Relaxed surfaces of KCsAs (R-3m)

Miller indices refer to the conventional cell with roughly a = 5.8 Å, c = 24.3 Å. A slab's termination, or an adsorbate's site, needn't be the most stable one. Unless it was free, the lattice is the bulk crystal's, which may come from another functional.

A (0001) slab (4 As, 4 Cs and 4 K atoms), relaxed in r2SCAN:
12
Lattice="5.7502 0 0 -2.8751 4.9798 0 0 0 30.6492" pbc="T T F"
Cs 0 0 8.038
As 0 3.32 10.027
K 2.875 1.66 10.755
K 0 0 11.777
As 0 3.32 12.584
Cs 2.875 1.66 14.417
Cs 0 3.32 16.233
As 2.875 1.66 18.065
K 0 0 18.872
K 0 3.32 19.894
As 2.875 1.66 20.622
Cs 0 0 22.611
